Relaxed structures: P63mc CdSe(11-20) on C2/c BiVO4(010)

1 cell of CdSe(11-20) on 2 of BiVO4(010), with [1-100] along [100]; the film is strained by +2.6% and −3.5% in the plane and +0.8% along its normal. The learned potential PET-MAD placed the film on the substrate, for up to three pairs of terminations. DFT then relaxed up to 6 Å on each side of the interface, with the rest of the substrate held and the rest of the film rigid, and the same atoms of each slab alone.

The interface (16 Bi, 22 Cd, 64 O, 22 Se and 16 V atoms), relaxed in r2SCAN+rVV10:
140
Lattice="-5.1087 5.1177 0 -5.112 -5.1177 0 0 0 60.48" pbc="T T F"
O -7.814 1.825 7.248
O -2.704 1.825 7.248
O -4.989 -1.79 7.277
O -4.987 3.327 7.277
V -3.837 -2.558 8.204
Bi -6.379 -0.02 8.235
Bi -1.269 -0.02 8.235
V -3.836 2.559 8.204
O -4.661 -3.889 9.089
O -8.112 -1.245 9.101
O -3.001 -1.245 9.101
O -4.659 1.229 9.089
O -5.63 -1.258 10.047
O -7.146 1.259 10.046
O -2.035 1.259 10.046
O -5.629 3.86 10.047
V -6.392 -2.56 10.946
Bi -8.941 0.001 10.949
Bi -3.83 0.001 10.949
V -6.391 2.558 10.946
O -5.154 -3.247 11.886
O -7.625 -1.872 11.891
O -2.515 -1.872 11.891
O -5.153 1.871 11.886
O -5.111 -0.724 12.978
O -7.665 0.723 12.978
O -2.555 0.723 12.978
O -5.109 4.394 12.978
Bi -3.834 -2.559 13.899
V -6.388 0 13.894
V -1.278 0 13.894
Bi -3.832 2.559 13.899
O -5.676 -3.847 14.815
O -7.101 -1.271 14.815
O -1.991 -1.271 14.815
O -5.675 1.271 14.815
O -4.546 -1.271 15.883
O -8.23 1.271 15.883
O -3.12 1.271 15.883
O -4.544 3.847 15.883
Bi -6.389 -2.559 16.8
V -8.943 0 16.805
V -3.833 0 16.805
Bi -6.387 2.559 16.8
O -5.112 -4.394 17.721
O -7.666 -0.724 17.721
O -2.556 -0.723 17.721
O -5.11 0.723 17.721
O -5.111 -1.835 18.76
O -7.665 1.835 18.76
O -2.555 1.835 18.76
O -5.109 3.282 18.76
V -3.834 -2.559 19.676
Bi -6.388 0 19.681
Bi -1.278 0 19.681
V -3.832 2.559 19.676
O -4.547 -3.829 20.598
O -8.231 -1.288 20.598
O -3.12 -1.288 20.598
O -4.545 1.288 20.598
O -5.676 -1.288 21.665
O -7.1 1.288 21.665
O -1.99 1.288 21.665
O -5.674 3.829 21.665
V -6.389 -2.559 22.587
Bi -8.943 0 22.582
Bi -3.833 0 22.582
V -6.387 2.559 22.587
O -5.112 -3.282 23.503
O -7.666 -1.835 23.503
O -2.555 -1.835 23.503
O -5.11 1.835 23.503
O -7.649 0.72 24.547
O -5.153 -0.697 24.586
O -2.544 0.699 24.552
O -5.128 4.403 24.586
Bi -3.816 -2.579 25.505
V -6.411 0.003 25.498
V -1.291 -0.012 25.489
Bi -3.829 2.521 25.5
O -5.647 -3.85 26.402
O -7.131 -1.281 26.404
O -1.996 -1.285 26.41
O -5.638 1.266 26.425
O -8.157 1.213 27.302
O -3.039 1.209 27.377
O -4.565 -1.442 27.52
O -4.575 3.644 27.519
Bi -6.337 -2.617 28.292
V -8.963 -0.001 28.251
V -3.854 -0.014 28.32
Bi -6.298 2.483 28.343
O -5.103 -4.358 29.074
O -5.099 0.756 29.145
O -2.734 -0.571 29.43
O -7.824 -0.511 29.363
Se -6.162 -2.58 31.328
Se -5.503 3.118 31.25
Cd -1.923 0.088 31.47
Cd -8.227 -1.033 31.56
Cd -4.724 -2.482 33.528
Se -3.659 -0.085 33.459
Se -8.042 0.689 33.508
Cd -5.609 1.701 33.455
Se -5.478 3.222 35.629
Se -6.263 -2.662 35.661
Cd -8.182 -0.825 35.676
Cd -2.201 0.031 35.659
Cd -4.769 -2.521 37.827
Se -3.703 -0.11 37.827
Se -8.013 0.691 37.828
Cd -5.605 1.759 37.828
Se -6.259 -2.669 40.009
Cd -8.161 -0.8 40.01
Cd -2.213 0.038 40.009
Se -5.457 3.25 40.01
Cd -4.769 -2.521 42.191
Se -3.703 -0.11 42.191
Se -8.013 0.691 42.192
Cd -5.605 1.759 42.192
Se -6.259 -2.669 44.373
Cd -8.161 -0.8 44.374
Cd -2.213 0.038 44.373
Se -5.457 3.25 44.373
Cd -4.769 -2.521 46.555
Se -3.703 -0.11 46.555
Se -8.013 0.691 46.555
Cd -5.605 1.759 46.556
Cd -8.147 -0.832 48.694
Cd -2.175 0.027 48.691
Se -6.225 -2.671 48.756
Se -5.451 3.217 48.755
Se -3.651 -0.101 50.886
Se -8.019 0.642 50.89
Cd -4.75 -2.506 50.982
Cd -5.614 1.745 50.982
Cd -8.178 -1.385 52.558
Cd -1.623 0.057 52.552
Se -6.069 -2.672 53.243
Se -5.453 3.061 53.245

The strained slab of P63mc CdSe(11-20) alone (22 Cd and 22 Se atoms), relaxed in r2SCAN+rVV10:
44
Lattice="-5.1087 5.1177 0 -5.112 -5.1177 0 0 0 35.84" pbc="T T F"
Se -6.062 -2.701 6.868
Se -5.448 3.03 6.867
Cd -8.172 -1.415 7.553
Cd -1.617 0.027 7.558
Cd -4.743 -2.537 9.129
Cd -5.607 1.714 9.13
Se -3.644 -0.132 9.225
Se -8.011 0.611 9.221
Se -6.218 -2.702 11.355
Cd -8.14 -0.863 11.416
Cd -2.168 -0.004 11.419
Se -5.445 3.186 11.357
Cd -4.761 -2.552 13.555
Se -3.696 -0.141 13.556
Se -8.006 0.66 13.556
Cd -5.598 1.728 13.556
Se -6.252 -2.7 15.738
Cd -8.154 -0.831 15.738
Cd -2.206 0.007 15.737
Se -5.45 3.219 15.738
Cd -4.761 -2.552 17.919
Se -3.696 -0.141 17.919
Se -8.006 0.66 17.92
Cd -5.598 1.728 17.92
Se -6.252 -2.7 20.102
Cd -8.154 -0.831 20.102
Cd -2.206 0.007 20.101
Se -5.45 3.219 20.102
Cd -4.761 -2.552 22.283
Se -3.696 -0.141 22.284
Se -8.006 0.66 22.284
Cd -5.598 1.728 22.284
Cd -8.14 -0.863 24.422
Cd -2.167 -0.004 24.419
Se -6.218 -2.702 24.484
Se -5.444 3.186 24.483
Se -3.644 -0.132 26.614
Se -8.011 0.611 26.618
Cd -4.743 -2.538 26.71
Cd -5.607 1.713 26.71
Cd -8.171 -1.416 28.286
Cd -1.616 0.026 28.281
Se -6.062 -2.703 28.971
Se -5.446 3.029 28.973
